Relaxed structures: Fm-3m HoAs(100) on Fm-3m TiC(100)

5 cells of HoAs(100) on 9 of TiC(100), with [031] along [011]; the film is strained by +0.7% and +0.7% in the plane and +0.1% along its normal. The learned potential PET-MAD placed the film on the substrate, for up to three pairs of terminations. DFT then relaxed up to 6 Å on each side of the interface, with the rest of the substrate held and the rest of the film rigid, and the same atoms of each slab alone.

The interface (20 As, 54 C, 20 Ho and 54 Ti atoms), relaxed in r2SCAN+rVV10:
148
Lattice="9.1767 0 0 0 9.1767 0 0 0 35.84" pbc="T T F"
C -0.001 0 6.809
C 3.058 0 6.809
C 6.117 0 6.809
C -0.001 3.059 6.809
C 3.058 3.059 6.809
C 6.117 3.059 6.809
C -0.001 6.118 6.809
C 3.058 6.118 6.809
C 6.117 6.118 6.809
Ti 1.528 1.53 6.91
Ti 4.587 1.53 6.91
Ti 7.646 1.53 6.91
Ti 1.528 4.589 6.91
Ti 4.587 4.589 6.91
Ti 7.646 4.589 6.91
Ti 1.528 7.648 6.91
Ti 4.587 7.648 6.91
Ti 7.646 7.648 6.91
Ti 3.058 0.002 8.999
Ti 6.117 0.002 8.999
Ti 9.176 0.002 8.999
C 1.528 1.529 8.982
C 4.587 1.529 8.982
C 7.645 1.529 8.982
Ti 3.058 3.061 8.999
Ti 6.117 3.061 8.999
Ti 9.176 3.061 8.999
C 1.528 4.588 8.982
C 4.587 4.588 8.982
C 7.645 4.588 8.982
Ti 3.058 6.12 8.999
Ti 6.117 6.12 8.999
Ti 9.176 6.12 8.999
C 1.528 7.647 8.982
C 4.587 7.647 8.982
C 7.645 7.647 8.982
C 0 -0.001 11.135
C 3.058 -0.001 11.135
C 6.117 -0.001 11.135
Ti 1.528 1.532 11.143
Ti 4.587 1.532 11.143
Ti 7.646 1.532 11.143
C 0 3.058 11.135
C 3.058 3.058 11.135
C 6.117 3.058 11.135
Ti 1.528 4.591 11.143
Ti 4.587 4.591 11.143
Ti 7.646 4.591 11.143
C 0 6.117 11.135
C 3.058 6.117 11.135
C 6.117 6.117 11.135
Ti 1.528 7.65 11.143
Ti 4.587 7.65 11.143
Ti 7.646 7.65 11.143
Ti 3.058 0.001 13.273
Ti 6.123 0 13.296
Ti 9.17 0.001 13.296
C 1.527 1.534 13.306
C 4.591 1.532 13.306
C 7.642 1.532 13.315
Ti 3.059 3.066 13.296
Ti 6.12 3.062 13.295
Ti 9.174 3.062 13.295
C 1.527 4.584 13.314
C 4.59 4.594 13.315
C 7.647 4.589 13.318
Ti 3.058 6.113 13.296
Ti 6.119 6.116 13.295
Ti 9.174 6.116 13.295
C 1.526 7.646 13.307
C 4.59 7.645 13.306
C 7.651 7.646 13.314
C 3.058 0 15.412
Ti 1.521 1.539 15.418
Ti 4.597 1.538 15.418
Ti 1.52 7.64 15.418
Ti 4.595 7.638 15.418
C 9.166 0.01 15.483
Ti 7.638 1.509 15.46
C 3.068 3.07 15.482
C 6.108 3.064 15.486
C 9.171 3.05 15.485
Ti 1.55 4.58 15.46
Ti 4.567 4.598 15.46
Ti 7.647 4.588 15.451
C 0.009 6.113 15.485
C 3.049 6.108 15.483
C 6.122 6.128 15.486
Ti 7.655 7.669 15.46
C 6.128 9.168 15.483
Ti 3.058 0.001 17.379
Ti 9.167 3.033 17.53
Ti 6.09 3.068 17.532
Ti 0.026 6.109 17.53
Ti 6.127 6.146 17.531
Ti 0.039 0.032 17.615
C 1.572 1.527 17.634
C 4.583 1.486 17.632
Ti 3.09 3.019 17.612
C 7.647 4.589 17.593
Ti 3.027 6.158 17.615
C 1.533 7.69 17.635
C 4.544 7.653 17.634
Ti 6.077 9.146 17.613
C 7.575 1.553 17.74
C 1.506 4.517 17.738
C 4.612 4.66 17.74
C 7.719 7.623 17.738
As 7.654 4.582 19.616
Ho 6.841 1.695 20.279
Ho 1.361 3.762 20.28
Ho 4.766 5.392 20.28
Ho 8.471 7.467 20.282
Ho 3.067 9.164 20.35
As 0.337 0.884 20.38
As 3.958 2.72 20.377
As 2.171 6.437 20.38
As 5.796 8.274 20.377
Ho 0.31 0.918 23.189
As 6.748 1.865 23.18
Ho 3.993 2.746 23.188
As 1.191 3.673 23.181
As 4.94 5.485 23.181
Ho 2.138 6.411 23.189
As 8.56 7.293 23.181
Ho 5.822 8.24 23.188
As 3.066 9.167 23.2
Ho 7.654 4.579 23.285
As 0.312 0.908 26.044
As 3.983 2.743 26.044
As 7.653 4.579 26.044
As 2.147 6.414 26.044
As 5.818 8.249 26.044
Ho 6.737 1.826 26.073
Ho 1.231 3.661 26.073
Ho 4.902 5.497 26.073
Ho 8.572 7.332 26.073
Ho 3.066 9.167 26.073
Ho 0.311 0.91 28.869
Ho 3.982 2.745 28.869
Ho 7.652 4.58 28.869
Ho 2.146 6.416 28.869
Ho 5.817 8.251 28.869
As 6.737 1.827 29.012
As 1.231 3.663 29.012
As 4.902 5.498 29.012
As 8.573 7.333 29.012
As 3.067 9.169 29.012

The strained slab of Fm-3m HoAs(100) alone (20 As and 20 Ho atoms), relaxed in r2SCAN+rVV10:
40
Lattice="9.1767 0 0 0 9.1767 0 0 0 22.4" pbc="T T F"
As 0.315 0.908 6.841
As 3.985 2.744 6.841
As 7.656 4.579 6.841
As 2.15 6.414 6.841
As 5.821 8.249 6.841
Ho 6.738 1.826 7.005
Ho 1.232 3.662 7.005
Ho 4.902 5.496 7.005
Ho 8.573 7.332 7.005
Ho 3.067 9.167 7.005
Ho 0.314 0.907 9.755
As 6.738 1.825 9.799
Ho 3.985 2.742 9.755
As 1.232 3.66 9.799
Ho 7.656 4.578 9.755
As 4.903 5.495 9.799
Ho 2.15 6.413 9.755
As 8.573 7.331 9.799
Ho 5.82 8.248 9.755
As 3.067 9.166 9.799
As 0.314 0.905 12.637
As 3.984 2.741 12.637
As 7.655 4.576 12.637
As 2.149 6.411 12.637
As 5.82 8.247 12.637
Ho 6.739 1.823 12.666
Ho 1.233 3.659 12.666
Ho 4.904 5.494 12.666
Ho 8.574 7.329 12.666
Ho 3.068 9.165 12.666
Ho 0.313 0.907 15.462
Ho 3.984 2.742 15.462
Ho 7.654 4.578 15.462
Ho 2.148 6.413 15.462
Ho 5.819 8.248 15.462
As 6.739 1.825 15.605
As 1.233 3.66 15.605
As 4.904 5.495 15.605
As 8.574 7.33 15.605
As 3.068 9.166 15.605
